Relaxed surfaces of CaSnTi2O6 (Pmn21)

Miller indices refer to the conventional cell with roughly a = 7.7 Å, b = 5.5 Å, c = 5.6 Å. A slab's termination, or an adsorbate's site, needn't be the most stable one. Unless it was free, the lattice is the bulk crystal's, which may come from another functional.

A (010) slab (4 Ca, 24 O, 4 Sn and 8 Ti atoms), relaxed in r2SCAN:
40
Lattice="5.6063 0 0 0 7.6547 0 0 0 25.8199" pbc="T T F"
O 4.683 1.607 7.841
O 4.683 6.048 7.841
Sn 0.583 3.827 8.419
O 2.809 3.827 8.487
O 2.535 0 8.591
Ti 3.245 1.838 8.714
Ti 3.245 5.817 8.714
Ca 0.312 0 8.934
O 1.069 2.256 9.918
O 1.069 5.398 9.918
O 3.923 1.923 10.391
O 3.923 5.732 10.391
O 5.602 0 11.324
Ca 2.818 3.827 11.322
Ti 0.077 1.979 11.457
Ti 0.077 5.676 11.457
O 5.134 3.827 11.737
Sn 3.157 0 11.805
O 1.458 2.278 12.708
O 1.458 5.377 12.708
O 4.261 1.55 13.112
O 4.261 6.105 13.112
Sn 0.353 3.827 14.015
O 2.33 0 14.083
Ti 2.88 1.849 14.363
Ti 2.88 5.806 14.363
Ca 0.015 0 14.498
O 2.799 3.827 14.496
O 1.12 1.904 15.429
O 1.12 5.75 15.429
O 3.872 1.571 15.902
O 3.872 6.084 15.902
Ca 3.115 3.827 16.886
Ti 0.442 1.989 17.106
Ti 0.442 5.666 17.106
O 5.338 3.827 17.229
O 0.006 0 17.333
Sn 3.386 0 17.401
O 1.879 2.22 17.978
O 1.879 5.434 17.978

A (210) slab (8 Ca, 48 O, 8 Sn and 16 Ti atoms), relaxed in r2SCAN with the first 26 atoms held:
80
Lattice="5.6063 0 0 0 13.5166 0 0 0 27.6106" pbc="T T F"
Ca 0.2 0.745 11.54
O 1.551 9.855 11.889
O 4.354 2.817 12.082
O 1.551 3.43 12.374
O 4.354 9.908 12.567
Ca 3.003 5.502 12.916
O 5.601 12.211 12.949
Ti 3.004 1.941 12.983
O 5.297 5.346 13.023
Ti 3.004 8.753 13.061
Sn 3.297 12.034 13.071
O 1.212 7.644 13.617
O 4.015 0.632 13.792
O 1.212 1.024 13.819
O 4.015 7.529 13.993
Sn 0.494 3.138 14.54
Ti 0.201 6.419 14.55
O 2.494 9.826 14.588
Ti 0.201 13.231 14.628
O 2.798 2.962 14.661
Ca 0.2 9.671 14.695
O 1.551 5.264 15.044
O 4.354 11.742 15.236
O 1.551 12.356 15.529
O 4.354 5.317 15.721
Ca 3.003 0.911 16.07
O 0.567 9.469 7.092
O 5.447 2.899 7.346
Sn 0.534 11.428 7.8
O 2.412 5.335 8.312
Ca 0.157 4.896 8.413
O 2.553 11.56 8.538
Ti 0.117 1.722 8.553
O 4.662 7.14 8.63
Ti 0.297 8.507 8.55
O 1.767 0.855 8.72
O 1.928 7.982 9.158
O 4.383 0.658 9.331
Ti 3.052 6.308 9.553
O 5.46 10.034 9.604
Ti 2.848 12.966 9.679
Sn 2.843 2.58 9.842
O 0.487 2.939 9.943
Ca 3.124 9.81 10.078
O 4.272 5.138 10.457
O 1.169 12.337 10.572
O 1.37 5.564 10.771
O 3.963 11.956 10.836
O 2.507 1.038 11.337
Sn 0.651 7.535 11.434
Ti 0.218 11.067 11.413
Ti 0.126 4.266 11.484
O 2.865 7.589 11.547
O 0.061 7.584 16.063
Ti 2.929 10.906 16.126
Ti 3.021 4.105 16.197
Sn 3.454 7.638 16.177
O 5.31 0.619 16.273
O 1.16 3.216 16.775
O 4.173 9.609 16.839
O 3.972 2.835 17.038
O 1.469 10.034 17.153
Ca 0.321 5.363 17.532
O 3.29 12.234 17.668
Sn 0.04 12.593 17.768
Ti 0.045 2.207 17.931
O 2.657 5.138 18.007
Ti 0.249 8.865 18.058
O 1.579 0.998 18.28
O 4.731 7.191 18.453
O 4.57 0.801 18.891
O 1.859 8.033 18.98
O 5.356 3.613 19.072
Ti 3.1 6.666 19.06
Ti 2.92 13.45 19.058
Ca 2.96 10.277 19.197
O 5.215 9.838 19.298
Sn 3.337 3.745 19.811
O 2.644 12.274 20.265
O 3.37 5.703 20.519

A (001) slab (4 Ca, 24 O, 4 Sn and 8 Ti atoms), relaxed in r2SCAN with the first 16 atoms held:
40
Lattice="5.5701 0 0 0 7.6547 0 0 0 26.2326" pbc="T T F"
O 1.403 3.827 11.256
O 1.274 0 11.56
Ca 4.356 0 11.765
Ti 1.383 1.961 11.766
Ti 1.383 5.694 11.766
Sn 4.082 3.827 12.059
O 5.416 2.036 12.777
O 5.416 5.619 12.777
O 2.615 2.208 13.116
O 2.615 5.447 13.116
O 4.167 0 14.059
O 4.296 3.827 14.363
Ti 4.187 1.866 14.569
Ca 1.215 3.827 14.569
Ti 4.187 5.789 14.569
Sn 1.488 0 14.863
O 2.39 5.568 7.985
O 4.355 0.004 8.457
O 4.309 3.662 8.569
Sn 1.216 7.402 8.83
Ti 3.893 5.771 8.925
Ca 1.107 3.894 9.024
Ti 4.226 1.855 9.122
O 0.244 5.83 9.795
O 0.231 1.835 9.956
O 3.036 1.69 10.407
O 3.083 6.034 10.486
O 0.236 5.685 15.542
O 0.214 1.89 15.596
O 2.937 1.635 15.871
O 3.024 6.057 15.889
O 1.24 7.559 17.191
O 1.522 3.884 17.315
Ti 0.81 5.708 17.29
Ti 1.083 2.018 17.424
Ca 3.725 0.119 17.55
O 4.929 5.789 18.192
O 5.06 2.055 18.274
O 2.392 1.699 18.689
Sn 3.573 3.361 18.939
